Relaxed point defects in YSc3O6 (Ia-3)

Each is one defect in a periodic cell, named by the atoms that it adds and removes. Nearby atoms may have rearranged, and its site needn't be the most stable one. Unless it was free, the lattice is the bulk crystal's, which may come from another functional.

Mn in place of one Sc atom (MnO96Sc47Y16, charge +1, atomic moments summing to 2.9 μB), relaxed in r2SCAN:
160
Lattice="-10.0318 -10.0318 0 -10.0318 0 -10.0318 0 -10.0318 -10.0318" pbc="T T T"
Y -20.011 -20.024 -20.034
O -11.451 -11.347 -19.039
O -14.016 -13.562 -18.741
O -16.372 -16.103 -18.582
Sc -12.842 -15.043 -17.557
Sc -12.217 -10.032 -17.556
Sc -10.015 -7.518 -17.262
Sc -15.044 -12.541 -17.248
O -8.576 -9.096 -16.619
O -16.093 -18.728 -16.47
O -16.367 -14.033 -16.536
O -13.714 -11.054 -16.534
O -14.064 -16.566 -16.356
O -11.047 -11.527 -16.374
O -18.576 -16.408 -16.082
O -13.557 -13.732 -16.07
O -11.452 -8.716 -16.073
Y -9.98 -10.072 -15.077
Sc -7.507 -7.857 -15.057
Sc -12.546 -17.265 -15.043
Y -10.046 -15.062 -15.045
Y -15.042 -15.038 -15.038
Sc -17.555 -12.848 -15.048
Sc -12.535 -12.233 -15.046
Y -10.021 -5.026 -15.044
O -13.586 -18.763 -14.041
O -16.531 -16.383 -14.045
O -11.518 -13.727 -14.02
O -8.534 -11.369 -14
O -13.553 -8.712 -14.033
O -9.002 -8.545 -13.766
O -11.063 -16.544 -13.725
O -16.072 -13.562 -13.72
O -14.017 -11.514 -13.722
O -11.054 -6.507 -13.729
O -13.73 -16.082 -13.559
O -18.737 -14.028 -13.56
O -8.717 -14.033 -13.566
O -11.338 -11.042 -13.58
O -6.341 -9.014 -13.587
Sc -15.046 -17.566 -12.851
Sc -10.035 -12.537 -12.843
Sc -17.241 -15.048 -12.54
Sc -12.242 -15.048 -12.54
Sc -12.84 -10.027 -12.543
Sc -7.827 -10.036 -12.533
Sc -2.808 -10.037 -12.537
Sc -12.228 -5.016 -12.54
Sc -10.035 -17.559 -12.237
Sc -15.047 -12.53 -12.229
Sc -5.014 -12.548 -12.224
Sc -10.027 -7.524 -12.241
O -11.338 -19.054 -11.499
O -8.717 -16.064 -11.514
O -13.731 -14.014 -11.522
O -6.332 -11.05 -11.518
O -16.372 -11.05 -11.493
O -11.351 -9.005 -11.517
O -8.705 -6.036 -11.52
O -11.063 -13.552 -11.355
O -14.023 -8.527 -11.357
O -3.986 -8.55 -11.358
O -6.04 -6.502 -11.36
O -11.054 -3.525 -11.351
O -19.034 -11.518 -11.313
O -9.008 -11.515 -11.347
O -11.518 -16.369 -11.06
O -6.501 -13.729 -11.057
O -8.546 -8.706 -11.069
O -11.507 -6.334 -11.052
O -16.532 -13.713 -11.035
O -3.521 -11.352 -11.047
O -13.585 -11.333 -11.039
Sc -7.552 -17.238 -10.035
Y -15.042 -15.057 -10.041
Y -10.046 -15.034 -10.034
Sc -12.546 -12.831 -10.036
Sc -17.539 -12.207 -10.022
Sc -7.522 -12.232 -10.028
Y -15.068 -9.984 -10.036
Y -10.028 -10.027 -10.027
Y -5.013 -10.031 -10.028
Sc -12.533 -7.823 -10.035
Sc -2.503 -7.832 -10.034
Sc -7.524 -7.216 -10.032
Y -15.047 -5.016 -10.03
Y -10.021 -5.006 -10.036
Sc -12.527 -2.805 -10.026
O -8.547 -13.727 -9.01
O -11.52 -11.345 -9.011
O -6.498 -8.707 -9.011
O -13.564 -6.337 -9
O -3.525 -6.332 -9.01
O -8.545 -3.656 -8.997
O -16.699 -8.787 -8.932
O -9.021 -16.518 -8.717
O -14.064 -13.529 -8.724
O -6.034 -11.518 -8.708
O -11.061 -8.545 -8.707
O -1.016 -8.536 -8.705
O -9.007 -6.49 -8.709
O -11.372 -14.012 -8.55
O -16.093 -11.368 -8.61
O -13.742 -8.999 -8.551
O -8.709 -11.056 -8.544
O -3.682 -9.01 -8.546
O -6.335 -6.03 -8.543
O -11.34 -3.988 -8.534
O -8.576 -0.937 -8.461
Sc -10.033 -12.538 -7.831
Sc -15.039 -7.524 -7.824
Sc -5.012 -7.523 -7.832
Sc -10.014 -2.513 -7.817
Sc -7.829 -15.048 -7.529
Mn -17.213 -10.032 -7.524
Sc -12.243 -10.032 -7.524
Sc -7.214 -10.032 -7.524
Sc -7.829 -5.016 -7.519
Sc -2.81 -5.021 -7.523
Sc -10.033 -7.526 -7.218
Sc -5.008 -2.508 -7.224
O -13.742 -11.065 -6.497
O -8.709 -9.009 -6.504
O -11.372 -6.051 -6.498
O -1.308 -6.043 -6.514
O -6.341 -3.96 -6.497
O -9.007 -13.574 -6.339
O -11.061 -11.519 -6.341
O -6.034 -8.546 -6.34
O -3.984 -6.502 -6.338
O -9.021 -3.546 -6.33
O -6.667 -1.245 -6.116
O -6.498 -11.356 -6.037
O -11.52 -8.718 -6.037
O -8.547 -6.337 -6.038
O -3.532 -3.695 -6.048
Sc -12.533 -12.241 -5.014
Y -10.028 -10.037 -5.021
Y -5.012 -10.033 -5.02
Sc -7.521 -7.832 -5.02
Sc -2.495 -7.227 -5.022
Y -5.015 -5.015 -5.018
Sc -7.552 -2.826 -5.013
Y -5.036 -0.048 -5.011
O -8.545 -11.358 -3.979
O -6.5 -6.335 -3.991
O -1.475 -3.698 -3.996
O -9.008 -8.549 -3.701
O -6.043 -3.516 -3.704
O -3.992 -1.505 -3.691
O -11.351 -11.058 -3.53
O -6.331 -9.013 -3.529
O -3.687 -6.035 -3.537
Sc -10.027 -12.539 -2.807
Sc -5.014 -7.516 -2.823
Sc -7.827 -10.028 -2.515
Sc -7.221 -5.016 -2.508
O -3.687 -3.997 -1.48
O -6.043 -6.516 -1.312
O -8.534 -8.695 -1.048
